Relaxed structures: Pbca HfO2(011) on Fm-3m Rb2Se(111)

2 cells of HfO2(011) on 4 of Rb2Se(111), with [100] along [1-21]; the film is strained by +0.5% and −2.8% in the plane and +0.9% along its normal. The learned potential PET-MAD placed the film on the substrate, for up to three pairs of terminations. DFT then relaxed up to 6 Å on each side of the interface, with the rest of the substrate held and the rest of the film rigid, and the same atoms of each slab alone.

The interface (64 Hf, 128 O, 32 Rb and 16 Se atoms), relaxed in r2SCAN+rVV10:
240
Lattice="0 9.789 0 -11.3034 0 0 0 0 50.4" pbc="T T F"
Rb -5.654 3.27 7.562
Rb -0.003 3.27 7.562
Rb -8.48 8.164 7.562
Rb -2.828 8.164 7.562
Se -5.654 0.01 8.734
Se -0.003 0.01 8.734
Se -8.48 4.905 8.734
Se -2.828 4.905 8.734
Rb -8.477 1.638 9.941
Rb -2.825 1.638 9.941
Rb -5.651 6.532 9.941
Rb 0.001 6.532 9.941
Rb -5.652 0 12.236
Rb 0 0 12.236
Rb -8.477 4.894 12.236
Rb -2.826 4.894 12.236
Se -8.477 1.632 13.39
Se -2.826 1.632 13.39
Se -5.652 6.526 13.39
Se 0 6.526 13.39
Rb -5.652 3.263 14.543
Rb 0 3.263 14.543
Rb -8.477 8.158 14.543
Rb -2.826 8.158 14.543
Rb -8.477 1.632 16.851
Rb -2.826 1.632 16.851
Rb -5.652 6.526 16.851
Rb 0 6.526 16.851
Se -5.652 3.263 18.004
Se 0 3.263 18.004
Se -8.477 8.158 18.004
Se -2.826 8.158 18.004
Rb -5.652 0 19.158
Rb 0 0 19.158
Rb -8.477 4.894 19.158
Rb -2.826 4.894 19.158
Rb -4.412 3.111 21.62
Rb -4.018 8.008 21.585
Rb -9.6 0.782 22.124
Rb -9.816 5.749 22.181
Se -7.761 3.299 22.419
Se -7.662 8.082 22.428
Se -2.307 0.765 22.518
Se -2.302 5.531 22.532
Rb -0.365 3.091 23.207
Rb -0.491 7.992 23.29
Rb -5.685 0.628 23.395
Rb -5.673 5.587 23.382
O -9.859 1.971 24.744
O -3.934 3.696 24.65
O -9.883 6.9 24.748
O -3.897 8.603 24.652
Hf -8.173 3.041 25.125
Hf -8.16 7.923 25.125
Hf -2.603 0.298 25.17
Hf -2.607 5.135 25.198
O -6.541 1.865 25.467
O -6.528 6.76 25.488
O -6.51 4.276 25.602
O -0.818 4.255 25.596
O -6.5 9.168 25.601
O -0.845 9.162 25.606
O -1.241 1.793 25.759
O -1.256 6.676 25.757
O -8.932 4.724 25.912
O -8.924 9.606 25.916
Hf -10.717 0.777 26.141
Hf -10.721 5.68 26.142
Hf -5 3.09 26.247
Hf -4.98 7.99 26.249
O -3.952 1.265 26.28
O -3.946 6.161 26.279
Hf -7.142 0.628 27.066
O -8.387 2.345 27.109
Hf -7.136 5.526 27.072
O -8.389 7.232 27.112
O -3.128 3.897 27.166
O -3.146 8.78 27.202
Hf -1.275 3.069 27.381
Hf -1.291 7.963 27.376
O -10.919 4.321 27.815
O -10.924 9.213 27.811
O -10.874 1.868 27.874
O -10.881 6.766 27.875
O -5.59 4.288 27.963
O -5.601 9.184 27.964
O -5.648 1.858 28.059
O -5.641 6.753 28.062
O -1.998 1.281 28.315
O -1.997 6.172 28.317
Hf -3.933 0.655 28.371
Hf -3.931 5.553 28.369
O -8.314 0.036 28.666
Hf -9.375 3.129 28.708
O -8.309 4.927 28.669
Hf -9.378 8.024 28.705
Hf -0.343 0.617 29.465
O -1.402 3.671 29.452
Hf -0.342 5.514 29.466
O -1.399 8.564 29.453
Hf -5.803 3.129 29.765
Hf -5.803 8.024 29.765
O -7.739 2.53 29.863
O -7.739 7.425 29.861
O -4.079 1.902 30.069
O -4.078 6.796 30.07
O -4.019 4.342 30.184
O -4.019 9.237 30.184
O -10.137 1.886 30.295
O -10.137 6.781 30.295
O -10.082 4.332 30.399
O -10.082 9.227 30.399
O -6.411 0.105 30.613
O -6.411 4.999 30.613
Hf -8.361 0.683 30.706
Hf -8.361 5.578 30.706
O -1.506 1.203 31.003
Hf -2.536 3.076 31.027
O -1.506 6.097 31.003
Hf -2.536 7.97 31.027
Hf -4.757 0.685 31.783
O -5.787 2.556 31.805
Hf -4.757 5.579 31.783
O -5.787 7.45 31.805
Hf -10.237 3.074 32.103
Hf -10.237 7.968 32.103
O -0.883 3.652 32.198
O -0.883 8.547 32.198
O -8.514 4.318 32.41
O -8.514 9.212 32.41
O -8.457 1.869 32.515
O -8.457 6.764 32.515
O -3.274 4.313 32.626
O -3.274 9.207 32.626
O -3.217 1.867 32.731
O -3.217 6.761 32.731
O -10.849 1.211 32.94
O -10.849 6.105 32.94
Hf -1.492 0.629 33.036
Hf -1.492 5.523 33.036
O -5.937 0.1 33.336
O -5.937 4.994 33.336
Hf -6.973 3.129 33.357
Hf -6.973 8.024 33.357
Hf -9.194 0.627 34.112
O -10.231 3.658 34.135
Hf -9.194 5.521 34.112
O -10.231 8.552 34.135
Hf -3.371 3.131 34.432
Hf -3.371 8.026 34.432
O -5.316 2.543 34.526
O -5.316 7.437 34.526
O -1.645 1.891 34.74
O -1.645 6.785 34.74
O -1.591 4.342 34.844
O -1.591 9.237 34.844
O -7.709 1.886 34.955
O -7.709 6.781 34.955
O -7.654 4.332 35.059
O -7.654 9.227 35.059
O -3.983 0.105 35.273
O -3.983 4.999 35.273
Hf -5.932 0.683 35.367
Hf -5.932 5.578 35.367
O -10.381 1.203 35.663
Hf -0.108 3.076 35.688
O -10.381 6.097 35.663
Hf -0.108 7.97 35.688
Hf -2.329 0.685 36.443
Hf -2.329 5.579 36.443
O -3.359 2.556 36.465
O -3.359 7.45 36.465
Hf -7.809 3.074 36.764
Hf -7.809 7.968 36.764
O -9.758 3.652 36.858
O -9.758 8.547 36.858
O -6.086 4.318 37.071
O -6.086 9.212 37.071
O -6.029 1.869 37.175
O -6.029 6.764 37.175
O -0.845 4.313 37.286
O -0.845 9.207 37.286
O -0.789 1.867 37.391
O -0.789 6.761 37.391
O -8.424 1.225 37.581
O -8.424 6.119 37.581
Hf -10.358 0.628 37.71
Hf -10.358 5.522 37.71
O -3.458 0.085 38.03
Hf -4.515 3.148 38.023
O -3.458 4.979 38.03
Hf -4.515 8.043 38.023
Hf -6.776 0.611 38.73
Hf -6.776 5.506 38.73
O -7.902 3.743 38.787
O -7.902 8.637 38.787
O -2.871 2.465 39.134
Hf -0.918 3.085 39.075
O -2.871 7.36 39.134
Hf -0.918 7.979 39.075
O -10.497 1.917 39.383
O -10.497 6.812 39.383
O -5.337 1.92 39.646
O -10.631 4.396 39.563
O -5.337 6.815 39.646
O -10.631 9.29 39.563
O -5.252 4.342 39.656
O -5.252 9.237 39.656
Hf -3.648 0.74 40.108
Hf -3.648 5.634 40.108
O -7.865 1.397 40.283
O -1.799 4.717 40.341
O -7.865 6.292 40.283
O -1.799 9.611 40.341
Hf -9.08 3.166 40.411
Hf -9.08 8.061 40.411
O -0.931 2.443 41.105
O -0.931 7.338 41.105
Hf -11.154 0.688 41.346
Hf -11.154 5.583 41.346
Hf -5.433 2.999 41.44
Hf -5.433 7.894 41.44
O -7.265 3.904 41.464
O -7.265 8.799 41.464
O -3.584 2.022 41.729
O -3.584 6.917 41.729
O -9.633 4.397 41.925
O -4.066 4.459 41.884
O -9.633 9.291 41.925
O -4.066 9.353 41.884
O -9.632 1.928 42.04
Hf -2.238 3.604 42.041
O -9.632 6.822 42.04
Hf -2.238 8.499 42.041
Hf -7.964 0.764 42.141
Hf -7.964 5.659 42.141
O -6.33 1.714 42.704
O -6.33 6.609 42.704
O -0.979 4.874 42.847
O -0.979 9.769 42.847

The strained slab of Pbca HfO2(011) alone (64 Hf and 128 O atoms), relaxed in r2SCAN+rVV10:
192
Lattice="0 9.789 0 -11.3034 0 0 0 0 32" pbc="T T F"
O -3.897 3.781 6.894
O -3.897 8.675 6.895
O -9.85 2.04 7.039
O -9.85 6.934 7.039
Hf -8.213 2.994 7.586
Hf -8.213 7.889 7.586
Hf -2.636 0.154 7.693
O -6.549 1.834 7.699
Hf -2.636 5.048 7.693
O -6.549 6.728 7.699
O -6.542 4.26 7.816
O -6.542 9.155 7.816
O -0.813 4.191 7.852
O -0.813 9.085 7.852
O -1.287 1.731 8.032
O -1.287 6.626 8.031
Hf -10.744 0.755 8.304
O -8.913 4.74 8.284
Hf -10.744 5.65 8.304
O -8.913 9.635 8.284
Hf -5.025 3.077 8.395
Hf -5.026 7.971 8.395
O -3.949 1.316 8.634
O -3.949 6.21 8.634
Hf -7.099 0.595 9.325
Hf -7.1 5.489 9.324
O -3.078 3.942 9.402
O -3.078 8.837 9.402
O -8.312 2.364 9.45
O -8.312 7.258 9.45
Hf -1.226 3.024 9.63
Hf -1.226 7.918 9.63
O -10.835 1.843 10.093
O -10.927 4.317 10.079
O -10.835 6.737 10.093
O -10.927 9.211 10.079
O -5.55 4.258 10.177
O -5.55 9.153 10.178
O -5.686 1.841 10.357
O -5.686 6.736 10.357
O -2.004 1.289 10.603
O -2.004 6.183 10.603
Hf -3.959 0.678 10.664
Hf -3.959 5.573 10.664
O -8.28 0.023 10.951
Hf -9.397 3.147 10.999
O -8.28 4.918 10.951
Hf -9.397 8.042 10.999
Hf -0.353 0.615 11.714
O -1.404 3.667 11.712
Hf -0.353 5.51 11.714
O -1.404 8.562 11.712
Hf -5.824 3.132 12.026
Hf -5.824 8.027 12.026
O -7.756 2.54 12.16
O -7.756 7.434 12.16
O -4.091 1.911 12.344
O -4.091 6.805 12.343
O -4.024 4.343 12.45
O -4.024 9.238 12.45
O -10.142 1.887 12.561
O -10.142 6.782 12.561
O -10.087 4.333 12.665
O -10.087 9.228 12.665
O -6.416 0.106 12.879
O -6.416 5 12.879
Hf -8.365 0.684 12.973
Hf -8.365 5.579 12.973
O -1.511 1.204 13.269
Hf -2.541 3.077 13.294
O -1.511 6.098 13.269
Hf -2.541 7.971 13.294
Hf -4.762 0.686 14.049
Hf -4.762 5.58 14.049
O -5.792 2.557 14.071
O -5.792 7.451 14.071
Hf -10.242 3.075 14.37
Hf -10.242 7.969 14.37
O -0.887 3.653 14.464
O -0.887 8.548 14.464
O -8.519 4.319 14.677
O -8.519 9.213 14.677
O -8.462 1.87 14.781
O -8.462 6.765 14.781
O -3.278 4.314 14.893
O -3.278 9.208 14.893
O -3.222 1.868 14.997
O -3.222 6.762 14.997
O -10.854 1.212 15.206
O -10.854 6.106 15.206
Hf -1.497 0.63 15.303
Hf -1.497 5.524 15.303
O -5.942 0.101 15.602
Hf -6.978 3.13 15.624
O -5.942 4.995 15.602
Hf -6.978 8.025 15.624
Hf -9.199 0.628 16.379
O -10.236 3.659 16.401
Hf -9.199 5.522 16.379
O -10.236 8.553 16.401
Hf -3.376 3.132 16.699
Hf -3.376 8.027 16.699
O -5.321 2.544 16.792
O -5.321 7.438 16.792
O -1.65 1.892 17.006
O -1.65 6.786 17.006
O -1.596 4.343 17.111
O -1.596 9.238 17.111
O -7.713 1.887 17.222
O -7.713 6.782 17.222
O -7.659 4.333 17.325
O -7.659 9.228 17.325
O -3.988 0.106 17.539
O -3.988 5 17.539
Hf -5.937 0.684 17.633
Hf -5.937 5.579 17.633
O -10.386 1.204 17.93
O -10.386 6.098 17.93
Hf -0.112 3.077 17.954
Hf -0.112 7.971 17.954
Hf -2.333 0.686 18.709
O -3.364 2.557 18.732
Hf -2.333 5.58 18.709
O -3.364 7.451 18.732
Hf -7.813 3.075 19.03
Hf -7.813 7.969 19.03
O -9.762 3.653 19.124
O -9.762 8.548 19.124
O -6.091 4.319 19.337
O -6.091 9.213 19.337
O -6.034 1.87 19.441
O -6.034 6.765 19.441
O -0.85 4.314 19.553
O -0.85 9.208 19.553
O -0.793 1.868 19.657
O -0.793 6.762 19.657
O -8.429 1.226 19.847
O -8.429 6.12 19.847
Hf -10.363 0.629 19.976
Hf -10.363 5.523 19.976
O -3.463 0.086 20.296
Hf -4.52 3.149 20.289
O -3.463 4.98 20.296
Hf -4.52 8.044 20.289
Hf -6.781 0.612 20.997
Hf -6.781 5.507 20.997
O -7.907 3.744 21.053
O -7.907 8.638 21.053
Hf -0.923 3.086 21.342
Hf -0.923 7.98 21.342
O -2.876 2.466 21.401
O -2.876 7.361 21.401
O -10.502 1.918 21.65
O -10.502 6.813 21.65
O -10.636 4.396 21.829
O -10.636 9.291 21.829
O -5.341 1.921 21.913
O -5.257 4.343 21.923
O -5.341 6.816 21.913
O -5.257 9.238 21.923
Hf -3.653 0.741 22.375
Hf -3.653 5.635 22.375
O -7.87 1.398 22.55
O -7.87 6.293 22.55
O -1.804 4.718 22.607
O -1.804 9.612 22.607
Hf -9.085 3.167 22.678
Hf -9.085 8.062 22.678
O -0.935 2.444 23.371
O -0.935 7.338 23.371
Hf -11.159 0.689 23.613
Hf -11.159 5.584 23.613
Hf -5.438 3 23.706
O -7.27 3.905 23.731
Hf -5.438 7.895 23.706
O -7.27 8.8 23.731
O -3.589 2.023 23.995
O -3.589 6.918 23.995
O -9.637 4.398 24.191
O -4.071 4.46 24.15
O -9.637 9.292 24.191
O -4.071 9.354 24.15
O -9.636 1.929 24.306
Hf -2.243 3.605 24.307
O -9.636 6.823 24.306
Hf -2.243 8.5 24.307
Hf -7.969 0.765 24.407
Hf -7.969 5.66 24.407
O -6.335 1.715 24.97
O -6.335 6.61 24.97
O -0.984 4.875 25.114
O -0.984 9.77 25.114
